Relaxed point defects in CuGeAsS (R3m)

Each is one defect in a periodic cell, named by the atoms that it adds and removes. Nearby atoms may have rearranged, and its site needn't be the most stable one. Unless it was free, the lattice is the bulk crystal's, which may come from another functional.

Cu in place of one As atom (As11Cu13Ge12S12, charge -4), relaxed in r2SCAN:
48
Lattice="-7.6857 2.2187 -6.2703 -1.9214 -7.7654 -6.2703 -9.6071 1.1093 6.2703" pbc="T T T"
Ge -7.748 -6.11 -9.721
Ge -9.327 -3.695 -9.662
As -11.521 -4.446 -8.752
Cu -7.738 -2.835 -7.987
Cu -11.511 -4.417 -6.37
Cu -9.582 -1.106 -6.419
Cu -15.374 -4.416 -6.323
Cu -7.671 -4.422 -6.027
S -9.587 -5.531 -5.76
S -13.434 -5.523 -5.721
S -5.742 -5.517 -5.749
S -11.516 -2.203 -5.719
S -7.664 -2.195 -5.685
S -9.607 1.102 -5.731
S -15.389 -2.243 -5.606
Ge -9.634 -5.592 -3.477
Ge -13.484 -5.53 -3.484
Ge -5.751 -5.509 -3.502
Ge -11.525 -2.212 -3.471
Ge -9.623 1.076 -3.488
Ge -13.495 1.155 -3.508
Ge -7.736 -2.234 -3.4
Ge -3.839 -2.081 -3.436
Ge -15.692 -2.618 -3.296
As -1.949 -3.441 -2.53
As -15.385 -0.14 -2.498
As -7.624 0.056 -2.514
As -3.938 0.195 -2.498
As -7.613 -6.57 -2.421
As -9.598 -3.374 -2.39
As -13.431 -3.309 -2.421
As -5.775 -3.315 -2.4
As -11.524 0.039 -2.434
Cu -15.345 0.049 -0.095
Cu -7.673 0.007 -0.139
Cu -3.792 0.023 -0.121
Cu -9.603 -3.381 -0.007
Cu -13.373 -3.309 -0.018
Cu -5.814 -3.328 0.022
Cu -11.501 0.011 -0.028
S -9.584 -1.125 0.528
S -5.735 -1.076 0.498
S -11.522 -4.49 0.6
S -13.451 -1.081 0.573
S -15.373 2.25 0.555
Ge -9.633 -1.227 2.768
As -9.688 1.011 3.782
Cu -9.584 1.1 6.131

Cu in place of one Ge atom (As12Cu13Ge11S12, charge -3), loosely relaxed in r2SCAN:
48
Lattice="-7.6857 2.2187 -6.2703 -1.9214 -7.7654 -6.2703 -9.6071 1.1093 6.2703" pbc="T T T"
Ge -9.625 -3.358 -9.758
As -11.555 -4.432 -8.672
As -7.661 -4.425 -8.684
Cu -15.338 -4.441 -6.364
Cu -7.696 -4.451 -6.292
Cu -11.499 -4.447 -6.273
Cu -9.593 -1.115 -6.282
S -9.598 -5.542 -5.83
S -13.448 -5.537 -5.681
S -5.752 -5.529 -5.72
S -15.359 -2.212 -5.744
S -11.522 -2.224 -5.679
S -7.661 -2.226 -5.72
S -9.607 1.106 -5.683
Cu -9.617 -5.557 -3.597
Ge -5.825 -5.597 -3.477
Ge -15.351 -2.21 -3.521
Ge -7.759 -2.247 -3.476
Ge -3.869 -2.235 -3.464
Ge -5.799 1.107 -3.488
Ge -13.404 -5.611 -3.443
Ge -11.449 -2.268 -3.437
Ge -9.635 1.089 -3.445
Ge -13.45 1.193 -3.438
As -7.807 -6.571 -2.473
As -9.59 -3.483 -2.471
As -1.932 -3.351 -2.413
As -13.434 -3.338 -2.427
As -5.786 -3.341 -2.421
As -15.37 0.013 -2.426
As -11.559 -0.021 -2.409
As -7.691 -0.028 -2.396
As -3.867 0.001 -2.411
Cu -9.592 -3.3 -0.092
Cu -13.422 -3.326 -0.022
Cu -5.734 -3.318 -0.015
Cu -15.351 0.012 -0.022
Cu -11.494 0.011 -0.016
Cu -7.679 0.027 0.008
Cu -3.838 0.006 -0.01
S -11.504 -4.444 0.554
S -13.433 -1.105 0.577
S -9.593 -1.118 0.594
S -5.766 -1.109 0.591
S -15.367 2.239 0.551
Ge -9.637 -1.041 2.831
As -9.5 1.169 3.819
Cu -9.627 1.099 6.19

Cu in place of one Ge atom (As12Cu13Ge11S12, charge -2, atomic moments summing to 0.8 μB), loosely relaxed in r2SCAN:
48
Lattice="-7.6857 2.2187 -6.2703 -1.9214 -7.7654 -6.2703 -9.6071 1.1093 6.2703" pbc="T T T"
Ge -9.623 -3.337 -9.758
As -11.553 -4.425 -8.685
As -7.677 -4.435 -8.688
Cu -15.332 -4.442 -6.359
Cu -7.725 -4.47 -6.274
Cu -11.507 -4.441 -6.276
Cu -9.598 -1.113 -6.28
S -9.636 -5.565 -5.811
S -13.442 -5.542 -5.685
S -5.772 -5.537 -5.716
S -15.365 -2.216 -5.725
S -11.523 -2.222 -5.681
S -7.676 -2.242 -5.717
S -9.598 1.111 -5.696
Cu -9.602 -5.546 -3.601
Ge -5.823 -5.588 -3.471
Ge -7.749 -2.254 -3.471
Ge -15.352 -2.21 -3.503
Ge -3.865 -2.234 -3.471
Ge -9.626 1.095 -3.452
Ge -5.779 1.099 -3.492
Ge -13.394 -5.595 -3.444
Ge -11.45 -2.257 -3.436
Ge -13.445 1.189 -3.438
As -7.802 -6.575 -2.468
As -9.591 -3.475 -2.465
As -13.434 -3.331 -2.426
As -5.782 -3.34 -2.418
As -1.926 -3.331 -2.412
As -15.365 0.01 -2.424
As -11.551 -0.015 -2.414
As -7.684 -0.032 -2.415
As -3.847 -0.007 -2.414
Cu -9.591 -3.296 -0.086
Cu -13.436 -3.334 -0.021
Cu -5.742 -3.323 -0.013
Cu -15.366 0.008 -0.019
Cu -11.506 0.006 -0.015
Cu -7.674 0.016 -0.002
Cu -3.837 -0.001 -0.011
S -15.362 2.235 0.548
S -11.508 -4.435 0.554
S -13.444 -1.11 0.567
S -9.595 -1.11 0.587
S -5.764 -1.111 0.587
Ge -9.619 -1.041 2.826
As -9.487 1.176 3.815
Cu -9.619 1.106 6.189

Ge in place of one S atom (As12Cu12Ge13S11, charge -2), loosely relaxed in r2SCAN:
48
Lattice="-7.6857 2.2187 -6.2703 -1.9214 -7.7654 -6.2703 -9.6071 1.1093 6.2703" pbc="T T T"
Ge -9.632 -3.367 -9.685
As -11.6 -4.412 -8.624
As -7.678 -4.433 -8.59
Cu -15.397 -4.406 -6.319
Cu -9.579 -1.091 -6.262
Ge -9.654 -5.579 -6.172
Cu -11.658 -4.392 -6.247
Cu -7.622 -4.398 -6.231
S -5.717 -5.522 -5.77
S -15.321 -2.189 -5.797
S -7.638 -2.187 -5.759
S -13.532 -5.545 -5.684
S -11.514 -2.185 -5.687
S -9.588 1.117 -5.651
Ge -9.616 -5.539 -3.816
Ge -15.389 -2.229 -3.555
Ge -13.449 -5.565 -3.452
Ge -5.796 -5.572 -3.532
Ge -11.494 -2.235 -3.462
Ge -7.719 -2.234 -3.524
Ge -3.848 -2.224 -3.481
Ge -13.454 1.145 -3.463
Ge -9.616 1.104 -3.413
Ge -5.809 1.109 -3.419
As -7.745 -6.602 -2.445
As -9.587 -3.401 -2.436
As -13.439 -3.312 -2.423
As -5.77 -3.332 -2.445
As -1.926 -3.334 -2.385
As -7.697 -0.072 -2.357
As -15.354 -0.001 -2.416
As -11.542 -0.002 -2.388
As -3.854 -0.002 -2.389
Cu -11.526 -6.65 -0.037
Cu -9.593 -3.363 -0.039
Cu -13.386 -3.313 -0.015
Cu -5.721 -3.311 -0.042
Cu -7.698 -0.142 0.019
Cu -15.315 0.04 -0.004
Cu -11.493 0.012 -0.003
Cu -3.806 0.01 0.005
S -11.505 -4.452 0.616
S -9.636 -1.179 0.592
S -13.422 -1.102 0.563
S -5.721 -1.123 0.582
S -15.378 2.248 0.61
Ge -9.619 -1.097 2.824
As -9.56 1.139 3.84

Ge in place of one S atom (As12Cu12Ge13S11, charge -1, atomic moments summing to 0.7 μB), loosely relaxed in r2SCAN:
48
Lattice="-7.6857 2.2187 -6.2703 -1.9214 -7.7654 -6.2703 -9.6071 1.1093 6.2703" pbc="T T T"
Ge -9.638 -3.339 -9.724
As -7.667 -4.423 -8.693
As -11.584 -4.41 -8.641
Cu -15.361 -4.435 -6.293
Cu -7.542 -4.36 -6.321
Cu -9.593 -1.083 -6.262
Cu -11.606 -4.354 -6.245
Ge -9.608 -5.554 -6.104
S -5.736 -5.549 -5.758
S -15.35 -2.209 -5.751
S -7.675 -2.201 -5.753
S -13.467 -5.545 -5.693
S -11.531 -2.158 -5.688
S -9.58 1.121 -5.657
Ge -9.668 -5.574 -3.717
Ge -13.456 -5.564 -3.461
Ge -5.81 -5.574 -3.518
Ge -15.363 -2.213 -3.531
Ge -11.51 -2.228 -3.464
Ge -7.728 -2.241 -3.513
Ge -3.864 -2.231 -3.483
Ge -13.453 1.133 -3.468
Ge -5.795 1.093 -3.455
Ge -9.617 1.106 -3.422
As -7.743 -6.62 -2.42
As -9.604 -3.391 -2.419
As -13.448 -3.323 -2.416
As -5.784 -3.34 -2.435
As -1.936 -3.326 -2.389
As -7.692 -0.057 -2.368
As -15.369 0 -2.416
As -11.543 -0.003 -2.387
As -3.853 -0.011 -2.398
Cu -11.505 -6.652 -0.014
Cu -13.413 -3.324 -0.01
Cu -9.593 -3.326 -0.022
Cu -5.76 -3.325 -0.04
Cu -7.651 -0.118 0.028
Cu -15.346 0.01 -0.009
Cu -11.518 0.006 0.001
Cu -3.8 -0.003 -0.002
S -11.514 -4.437 0.583
S -13.439 -1.11 0.56
S -9.618 -1.128 0.577
S -5.706 -1.138 0.578
S -15.359 2.216 0.582
Ge -9.628 -1.102 2.81
As -9.592 1.122 3.87

Ge in place of one Cu atom (As12Cu11Ge13S12, charge +3), loosely relaxed in r2SCAN:
48
Lattice="-7.6857 2.2187 -6.2703 -1.9214 -7.7654 -6.2703 -9.6071 1.1093 6.2703" pbc="T T T"
Ge -9.634 -3.365 -9.681
As -11.562 -4.435 -8.652
As -7.682 -4.428 -8.647
Cu -15.343 -4.428 -6.287
Cu -11.535 -4.414 -6.251
Cu -9.581 -1.123 -6.296
Cu -7.708 -4.439 -6.234
S -13.44 -5.554 -5.721
S -9.628 -5.555 -5.715
S -5.76 -5.529 -5.721
S -15.363 -2.216 -5.729
S -11.513 -2.19 -5.744
S -7.67 -2.21 -5.717
S -9.637 1.103 -5.748
Ge -13.545 -5.488 -3.507
Ge -9.536 -5.503 -3.504
Ge -5.778 -5.538 -3.496
Ge -15.387 -2.224 -3.508
Ge -11.528 -2.213 -3.526
Ge -7.686 -2.231 -3.493
Ge -3.873 -2.233 -3.512
Ge -13.447 1.115 -3.527
Ge -9.608 1.117 -3.43
Ge -5.81 1.113 -3.405
As -7.673 -6.668 -2.419
As -13.449 -3.296 -2.433
As -9.615 -3.306 -2.424
As -5.771 -3.331 -2.407
As -1.948 -3.337 -2.425
As -15.347 -0.008 -2.434
As -11.534 -0.001 -2.431
As -7.706 -0.023 -2.385
As -3.865 -0.014 -2.427
Ge -11.507 -6.641 -0.021
Cu -13.476 -3.28 -0.03
Cu -9.592 -3.33 -0.023
Cu -5.754 -3.323 -0.013
Cu -15.348 -0.028 -0.028
Cu -11.507 0.004 -0.019
Cu -7.676 -0.014 0.016
Cu -3.858 0.038 -0.029
S -11.551 -4.359 0.543
S -13.425 -1.088 0.523
S -9.604 -1.109 0.547
S -5.74 -1.108 0.525
S -15.314 2.17 0.55
Ge -9.608 -1.216 2.762
As -9.619 1.105 3.727

Ge in place of one Cu atom (As12Cu11Ge13S12, charge +2, atomic moments summing to 0.8 μB), loosely relaxed in r2SCAN:
48
Lattice="-7.6857 2.2187 -6.2703 -1.9214 -7.7654 -6.2703 -9.6071 1.1093 6.2703" pbc="T T T"
Ge -9.597 -5.545 -12.455
Ge -9.629 -3.328 -9.705
As -11.557 -4.434 -8.681
As -7.684 -4.431 -8.677
Cu -15.29 -4.406 -6.306
Cu -11.506 -4.435 -6.282
Cu -7.683 -4.429 -6.273
Cu -9.61 -1.163 -6.288
S -13.41 -5.556 -5.725
S -9.597 -5.542 -5.732
S -5.761 -5.531 -5.728
S -15.354 -2.209 -5.732
S -11.539 -2.229 -5.735
S -7.678 -2.211 -5.729
S -9.787 1.02 -5.692
Ge -13.518 -5.511 -3.511
Ge -9.556 -5.513 -3.518
Ge -5.781 -5.539 -3.504
Ge -15.384 -2.223 -3.511
Ge -11.543 -2.219 -3.517
Ge -7.692 -2.23 -3.505
Ge -3.875 -2.232 -3.501
Ge -13.464 1.108 -3.514
Ge -9.639 1.095 -3.435
Ge -5.776 1.098 -3.432
As -7.679 -6.663 -2.428
As -13.457 -3.313 -2.43
As -9.616 -3.312 -2.431
As -5.778 -3.331 -2.411
As -1.942 -3.32 -2.408
As -15.369 -0.009 -2.431
As -11.555 -0.009 -2.407
As -7.699 -0.02 -2.41
As -3.85 -0.017 -2.405
Cu -13.483 -3.282 -0.033
Cu -9.545 -3.288 -0.038
Cu -5.749 -3.323 -0.019
Cu -15.354 -0.041 -0.033
Cu -11.518 0.004 -0.01
Cu -7.675 0.013 -0.01
Cu -3.909 0.037 -0.014
S -13.434 -1.095 0.543
S -9.596 -1.078 0.541
S -5.784 -1.116 0.537
S -11.52 -4.231 0.571
S -15.177 2.128 0.576
Ge -9.614 -1.175 2.756
As -9.61 1.115 3.73

One interstitial Cu atom (As24Cu25Ge24S24, charge +1), loosely relaxed in r2SCAN:
97
Lattice="11.5286 6.656 0 11.5286 -6.656 0 -3.8429 4.4373 -12.5406" pbc="T T T"
S 7.684 -0.006 -11.993
S 11.501 -0.014 -11.984
S 3.849 0.057 -11.982
S -1.917 3.322 -11.986
S 1.925 3.337 -11.989
S 5.777 3.338 -11.99
S 9.62 3.321 -11.987
S 13.445 3.34 -11.974
S 17.317 3.333 -11.97
S 3.853 6.641 -11.976
S 7.745 6.628 -11.981
S 11.544 6.654 -11.989
Ge 3.839 0.004 -9.752
Ge 7.686 0.001 -9.773
Ge 11.526 0.005 -9.755
Ge -1.919 3.333 -9.764
Ge 1.92 3.327 -9.766
Ge 5.759 3.327 -9.768
Ge 9.605 3.331 -9.766
Ge 7.682 6.658 -9.751
Ge 11.526 6.66 -9.768
Ge 13.445 3.331 -9.729
Ge 17.29 3.327 -9.727
Ge 3.837 6.658 -9.733
As 5.768 -1.107 -8.684
As 9.609 -1.108 -8.689
As 0.005 2.218 -8.69
As 3.846 2.22 -8.685
As 7.688 2.214 -8.701
As 11.526 2.218 -8.678
As 15.372 2.217 -8.666
As 1.919 5.543 -8.68
As 5.763 5.543 -8.686
As 9.613 5.548 -8.693
As 13.451 5.551 -8.679
As 7.694 8.874 -8.681
Cu 5.771 -1.107 -6.289
Cu 9.614 -1.108 -6.293
Cu 13.454 -1.109 -6.287
Cu 0.006 2.22 -6.293
Cu 3.849 2.219 -6.292
Cu 7.698 2.206 -6.31
Cu 11.535 2.218 -6.286
Cu 15.38 2.22 -6.277
Cu 19.225 2.22 -6.288
Cu 9.624 5.549 -6.301
Cu 13.457 5.549 -6.287
Cu 5.758 5.553 -6.296
S 7.689 4.435 -5.8
S 7.691 -2.217 -5.721
S 11.531 -2.219 -5.719
S 1.925 1.111 -5.72
S 5.771 1.112 -5.722
S 9.612 1.108 -5.718
S 13.454 1.109 -5.72
S 17.301 1.11 -5.715
S 3.844 4.437 -5.719
S 11.534 4.437 -5.717
S 15.376 4.439 -5.717
S 9.613 7.762 -5.718
Ge 7.676 4.433 -3.591
Ge 7.677 -2.23 -3.504
Ge 11.521 -2.218 -3.5
Ge 15.346 -2.206 -3.503
Ge 1.929 1.118 -3.503
Ge 5.759 1.09 -3.505
Ge 9.597 1.091 -3.501
Ge 13.433 1.114 -3.502
Ge 17.269 1.115 -3.498
Ge 21.15 1.114 -3.501
Ge 11.538 4.45 -3.5
Ge 15.365 4.439 -3.498
As 19.215 -0.027 -2.46
As 5.775 3.334 -2.464
As 9.588 3.337 -2.458
As 9.606 -3.33 -2.422
As 13.447 -3.326 -2.42
As 3.843 -0.003 -2.42
As 7.684 -0.012 -2.427
As 11.526 -0.004 -2.423
As 15.361 0.003 -2.426
As 13.451 3.327 -2.421
As 17.29 3.325 -2.422
As 11.542 6.659 -2.428
Cu 7.742 4.466 -0.657
Cu 5.759 -3.314 -0.032
Cu 9.629 -3.314 -0.027
Cu 13.443 -3.324 -0.027
Cu 0.026 0.004 -0.039
Cu 3.847 -0.006 -0.026
Cu 7.696 -0.017 -0.037
Cu 11.548 -0.016 -0.032
Cu 15.365 0.008 -0.035
Cu 19.225 0.125 -0.018
Cu 5.698 3.285 -0.032
Cu 9.722 3.257 -0.019
Cu 13.478 3.332 -0.028

One Cu vacancy (As24Cu23Ge24S24, charge -1), relaxed in r2SCAN:
95
Lattice="11.5286 6.656 0 11.5286 -6.656 0 -3.8429 4.4373 -12.5406" pbc="T T T"
S 3.851 0.003 -11.988
S 7.687 -0.037 -12.001
S 11.525 0 -11.991
S -1.945 3.34 -12.007
S 1.925 3.331 -11.987
S 5.769 3.332 -11.985
S 9.612 3.33 -11.985
S 13.456 3.33 -11.987
S 17.322 3.34 -12.002
S 3.846 6.655 -11.985
S 7.688 6.66 -11.987
S 11.534 6.655 -11.984
Ge 3.845 -0.004 -9.767
Ge 7.68 0.003 -9.822
Ge 11.514 -0.003 -9.768
Ge -1.922 3.324 -9.826
Ge 1.911 3.323 -9.765
Ge 5.766 3.33 -9.763
Ge 9.596 3.331 -9.763
Ge 13.448 3.324 -9.765
Ge 17.285 3.325 -9.823
Ge 3.834 6.663 -9.763
Ge 7.682 6.667 -9.766
Ge 11.528 6.663 -9.762
As 5.778 -1.117 -8.71
As 9.594 -1.118 -8.712
As -0.013 2.228 -8.687
As 3.847 2.221 -8.688
As 7.687 2.206 -8.69
As 11.526 2.221 -8.686
As 15.385 2.228 -8.69
As 1.918 5.545 -8.689
As 13.453 5.545 -8.685
As 5.764 5.553 -8.688
As 9.611 5.554 -8.685
As 7.688 8.893 -8.708
Cu 5.771 -1.106 -6.309
Cu 9.615 -1.109 -6.311
Cu 13.456 -1.108 -6.293
Cu 0.006 2.219 -6.291
Cu 3.849 2.221 -6.293
Cu 7.694 2.223 -6.295
Cu 11.537 2.221 -6.292
Cu 15.376 2.224 -6.294
Cu 19.222 2.223 -6.307
Cu 5.773 5.55 -6.292
Cu 9.616 5.551 -6.288
Cu 13.454 5.552 -6.289
S 7.689 -2.214 -5.721
S 11.531 -2.216 -5.71
S 1.927 1.114 -5.707
S 5.771 1.112 -5.718
S 9.612 1.107 -5.717
S 13.455 1.11 -5.712
S 17.298 1.114 -5.717
S 3.849 4.441 -5.713
S 7.691 4.439 -5.705
S 11.534 4.437 -5.708
S 15.378 4.442 -5.711
S 9.608 7.77 -5.709
Ge 7.688 -2.217 -3.497
Ge 11.523 -2.22 -3.486
Ge 15.358 -2.218 -3.489
Ge 1.876 1.088 -3.48
Ge 5.757 1.103 -3.494
Ge 9.599 1.114 -3.494
Ge 13.448 1.115 -3.489
Ge 17.294 1.106 -3.493
Ge 21.174 1.09 -3.482
Ge 7.681 4.441 -3.481
Ge 15.367 4.441 -3.486
Ge 11.526 4.481 -3.483
As 9.608 -3.337 -2.409
As 13.448 -3.339 -2.409
As 3.833 0.01 -2.411
As 7.688 0.001 -2.413
As 11.528 0.006 -2.415
As 15.374 0.003 -2.413
As 19.23 0.01 -2.412
As 5.759 3.324 -2.417
As 9.619 3.335 -2.414
As 13.444 3.336 -2.411
As 17.299 3.328 -2.417
As 11.531 6.654 -2.313
Cu 5.771 -3.327 -0.021
Cu 9.643 -3.335 -0.014
Cu 13.419 -3.337 -0.01
Cu 3.824 -0.016 -0.013
Cu 7.692 0.002 -0.018
Cu 11.536 0.006 -0.02
Cu 15.378 0.001 -0.018
Cu 19.245 -0.013 -0.016
Cu 5.767 3.327 -0.02
Cu 9.606 3.352 -0.017
Cu 13.464 3.351 -0.014

Ge in place of one As atom (As23Cu24Ge25S24, charge -1), relaxed in r2SCAN:
96
Lattice="11.5286 6.656 0 11.5286 -6.656 0 -3.8429 4.4373 -12.5406" pbc="T T T"
S 3.842 -0.023 -12
S 7.682 0.002 -11.978
S 11.525 0.005 -11.984
S -1.928 3.33 -11.988
S 1.904 3.338 -11.999
S 5.785 3.337 -12
S 9.614 3.329 -11.984
S 13.45 3.322 -11.988
S 17.295 3.321 -11.983
S 3.844 6.651 -11.976
S 7.692 6.659 -11.988
S 11.534 6.658 -11.978
Ge 7.667 0.004 -9.753
Ge 11.521 -0.005 -9.761
Ge 3.827 0.063 -9.765
Ge -1.93 3.323 -9.765
Ge 1.97 3.284 -9.764
Ge 5.697 3.292 -9.764
Ge 9.597 3.323 -9.76
Ge 13.438 3.324 -9.765
Ge 17.284 3.326 -9.76
Ge 3.837 6.642 -9.751
Ge 7.679 6.654 -9.764
Ge 11.529 6.658 -9.754
As 5.739 -1.111 -8.708
As 9.598 -1.111 -8.693
As 0.002 2.232 -8.703
As 7.675 2.235 -8.704
As 11.525 2.213 -8.695
As 15.366 2.213 -8.693
As 1.91 5.523 -8.709
As 5.779 5.528 -8.704
As 9.607 5.546 -8.694
As 13.464 5.538 -8.703
As 7.684 8.873 -8.695
Ge 3.843 2.215 -8.603
Cu 5.769 -1.107 -6.306
Cu 9.611 -1.109 -6.297
Cu 13.458 -1.111 -6.308
Cu 0.004 2.22 -6.305
Cu 3.842 2.217 -6.273
Cu 7.687 2.217 -6.305
Cu 11.533 2.219 -6.298
Cu 15.377 2.221 -6.299
Cu 19.218 2.221 -6.298
Cu 5.766 5.548 -6.304
Cu 9.61 5.547 -6.298
Cu 13.453 5.549 -6.304
S 7.687 -2.217 -5.716
S 11.533 -2.218 -5.724
S 1.92 1.11 -5.715
S 5.765 1.108 -5.71
S 9.607 1.109 -5.72
S 13.454 1.108 -5.725
S 17.294 1.109 -5.72
S 3.845 4.437 -5.709
S 7.685 4.434 -5.727
S 11.53 4.437 -5.719
S 15.373 4.44 -5.722
S 9.609 7.766 -5.721
Ge 7.679 -2.221 -3.493
Ge 11.518 -2.222 -3.502
Ge 15.362 -2.217 -3.492
Ge 1.904 1.103 -3.5
Ge 5.759 1.1 -3.493
Ge 9.598 1.102 -3.498
Ge 13.442 1.108 -3.503
Ge 17.283 1.11 -3.498
Ge 21.123 1.105 -3.5
Ge 7.674 4.431 -3.506
Ge 11.515 4.433 -3.497
Ge 15.362 4.438 -3.501
As 9.606 -3.333 -2.412
As 13.443 -3.331 -2.415
As 3.833 -0.001 -2.416
As 7.688 -0.005 -2.405
As 11.53 -0.002 -2.418
As 15.368 0.005 -2.411
As 19.209 -0.008 -2.418
As 5.762 3.324 -2.414
As 9.6 3.322 -2.415
As 13.446 3.326 -2.416
As 17.289 3.328 -2.412
As 11.517 6.651 -2.412
Cu 5.776 -3.323 -0.018
Cu 9.6 -3.324 -0.017
Cu 13.446 -3.326 -0.02
Cu -0.004 0.005 -0.019
Cu 3.835 0.008 -0.026
Cu 7.69 -0.008 -0.015
Cu 11.542 0.004 -0.026
Cu 15.378 0.005 -0.019
Cu 19.22 -0.011 -0.027
Cu 5.771 3.323 -0.021
Cu 9.609 3.324 -0.019
Cu 13.46 3.329 -0.021
